Relaxed structures from a DFT study of atomic O adsorbed on Sc/Si-terminated ScSi(010) (axes c < a < b)

They can include metastable forms and reference structures, such as a clean host or a free molecule. Learned potentials proposed many of the starting structures, and made any amorphous part.

A slab (OSc32Si32), relaxed in rev-vdW-DF2 with the first 32 atoms held:
65
Lattice="10.8048 0 0 -0.896 10.7675 0 0 0 22.5" pbc="T T F"
Sc 0.619 0.673 6
Sc 6.022 0.673 6
Sc 3.096 3.365 6
Sc 8.499 3.365 6
Sc 0.171 6.057 6
Sc 5.574 6.057 6
Sc 2.648 8.749 6
Sc 8.051 8.749 6
Si 3.321 0.673 6.562
Si 8.723 0.673 6.562
Si 0.395 3.365 6.562
Si 5.798 3.365 6.562
Si 2.873 6.057 6.562
Si 8.275 6.057 6.562
Si -0.053 8.749 6.562
Si 5.35 8.749 6.562
Si 4.559 2.019 8.182
Si 9.961 2.019 8.182
Si 1.634 4.711 8.182
Si 7.036 4.711 8.182
Si 4.111 7.403 8.182
Si 9.514 7.403 8.182
Si 1.186 10.095 8.182
Si 6.588 10.095 8.182
Sc 1.858 2.019 8.744
Sc 7.26 2.019 8.744
Sc 4.335 4.711 8.744
Sc 9.738 4.711 8.744
Sc 1.41 7.403 8.744
Sc 6.812 7.403 8.744
Sc 3.887 10.095 8.744
Sc 9.289 10.095 8.744
Sc 4.539 1.994 10.924
Sc 9.922 2.025 10.941
Sc 1.614 4.686 10.924
Sc 9.551 7.409 10.928
Sc 1.2 10.052 10.941
Sc 6.596 10.129 10.928
Sc 7.009 4.746 10.989
Sc 4.152 7.375 10.988
Si 1.821 1.976 11.442
Si 7.225 2.051 11.535
Si 4.331 4.705 11.461
Si 9.722 4.714 11.512
Si 1.447 7.368 11.535
Si 6.846 7.437 11.456
Si 3.894 10.077 11.512
Si 9.298 10.101 11.478
Si 3.011 3.273 13.027
Si 0.612 0.664 13.145
Si 8.07 8.768 13.12
Si 6.006 0.697 13.177
Si 8.459 3.38 13.2
Si 0.197 6.043 13.176
Si 2.668 8.71 13.2
Si 5.645 6.131 13.303
Sc 3.308 0.651 13.569
Sc 8.729 0.675 13.576
Sc 0.377 3.348 13.568
Sc 8.291 6.092 13.577
Sc -0.048 8.751 13.577
Sc 5.388 8.765 13.576
Sc 5.665 3.464 13.675
Sc 2.982 5.931 13.677
O 4.723 5.133 14.517

A slab (OSc32Si32), relaxed in rev-vdW-DF2 with the first 32 atoms held:
65
Lattice="10.8048 0 0 -0.896 10.7675 0 0 0 22.5" pbc="T T F"
Sc 0.619 0.673 6
Sc 6.022 0.673 6
Sc 3.096 3.365 6
Sc 8.499 3.365 6
Sc 0.171 6.057 6
Sc 5.574 6.057 6
Sc 2.648 8.749 6
Sc 8.051 8.749 6
Si 3.321 0.673 6.562
Si 8.723 0.673 6.562
Si 0.395 3.365 6.562
Si 5.798 3.365 6.562
Si 2.873 6.057 6.562
Si 8.275 6.057 6.562
Si -0.053 8.749 6.562
Si 5.35 8.749 6.562
Si 4.559 2.019 8.182
Si 9.961 2.019 8.182
Si 1.634 4.711 8.182
Si 7.036 4.711 8.182
Si 4.111 7.403 8.182
Si 9.514 7.403 8.182
Si 1.186 10.095 8.182
Si 6.588 10.095 8.182
Sc 1.858 2.019 8.744
Sc 7.26 2.019 8.744
Sc 4.335 4.711 8.744
Sc 9.738 4.711 8.744
Sc 1.41 7.403 8.744
Sc 6.812 7.403 8.744
Sc 3.887 10.095 8.744
Sc 9.289 10.095 8.744
Sc 4.54 2.036 10.915
Sc 1.634 4.711 10.939
Sc 7.036 4.711 10.936
Sc 9.533 7.385 10.915
Sc 1.186 10.095 10.936
Sc 9.947 2.003 10.963
Sc 4.126 7.419 10.963
Sc 6.589 10.095 10.957
Si 1.834 2.016 11.507
Si 7.257 2.029 11.49
Si 4.336 4.734 11.507
Si 9.737 4.687 11.507
Si 1.433 7.405 11.507
Si 6.816 7.393 11.49
Si 3.877 10.097 11.49
Si 9.3 10.092 11.49
Si 5.936 0.752 13.027
Si 8.137 8.669 13.027
Si 0.568 0.66 13.177
Si 8.491 3.312 13.177
Si 3.08 3.381 13.158
Si 0.188 6.041 13.158
Si 5.582 6.109 13.177
Si 2.7 8.762 13.177
Sc 3.29 0.692 13.573
Sc 0.384 3.353 13.601
Sc 5.776 3.394 13.573
Sc 8.296 6.027 13.573
Sc 2.884 6.07 13.601
Sc -0.022 8.73 13.573
Sc 8.51 0.441 13.92
Sc 5.563 8.981 13.919
O 6.589 10.095 15.124

A slab (OSc32Si32), relaxed in rev-vdW-DF2 with the first 32 atoms held:
65
Lattice="10.8048 0 0 -0.896 10.7675 0 0 0 22.5" pbc="T T F"
Sc 0.619 0.673 6
Sc 6.022 0.673 6
Sc 3.096 3.365 6
Sc 8.499 3.365 6
Sc 0.171 6.057 6
Sc 5.574 6.057 6
Sc 2.648 8.749 6
Sc 8.051 8.749 6
Si 3.321 0.673 6.562
Si 8.723 0.673 6.562
Si 0.395 3.365 6.562
Si 5.798 3.365 6.562
Si 2.873 6.057 6.562
Si 8.275 6.057 6.562
Si -0.053 8.749 6.562
Si 5.35 8.749 6.562
Si 4.559 2.019 8.182
Si 9.961 2.019 8.182
Si 1.634 4.711 8.182
Si 7.036 4.711 8.182
Si 4.111 7.403 8.182
Si 9.514 7.403 8.182
Si 1.186 10.095 8.182
Si 6.588 10.095 8.182
Sc 1.858 2.019 8.744
Sc 7.26 2.019 8.744
Sc 4.335 4.711 8.744
Sc 9.738 4.711 8.744
Sc 1.41 7.403 8.744
Sc 6.812 7.403 8.744
Sc 3.887 10.095 8.744
Sc 9.289 10.095 8.744
Sc 4.501 2.072 10.903
Sc 1.625 4.719 10.93
Sc 7.032 4.672 10.939
Sc 9.534 7.384 10.919
Sc 1.224 10.102 10.939
Sc 6.625 10.061 10.908
Sc 9.914 2.003 10.953
Sc 4.123 7.451 10.953
Si 1.808 2.024 11.486
Si 9.727 4.69 11.495
Si 4.326 4.76 11.486
Si 1.429 7.415 11.495
Si 6.823 7.368 11.474
Si 9.325 10.086 11.474
Si 7.186 1.937 11.603
Si 3.963 10.175 11.603
Si 8.123 8.682 13.042
Si 3.061 3.397 13.115
Si 0.587 0.665 13.171
Si 8.481 3.329 13.162
Si 0.178 6.051 13.157
Si 5.579 6.09 13.171
Si 2.683 8.77 13.162
Si 5.915 0.771 13.446
Sc 8.642 0.546 13.639
Sc 3.267 0.731 13.577
Sc 0.368 3.356 13.58
Sc 5.736 3.413 13.577
Sc 8.28 6.024 13.563
Sc 2.879 6.085 13.58
Sc -0.02 8.746 13.563
Sc 5.469 8.839 13.639
O 6.018 10.619 14.564
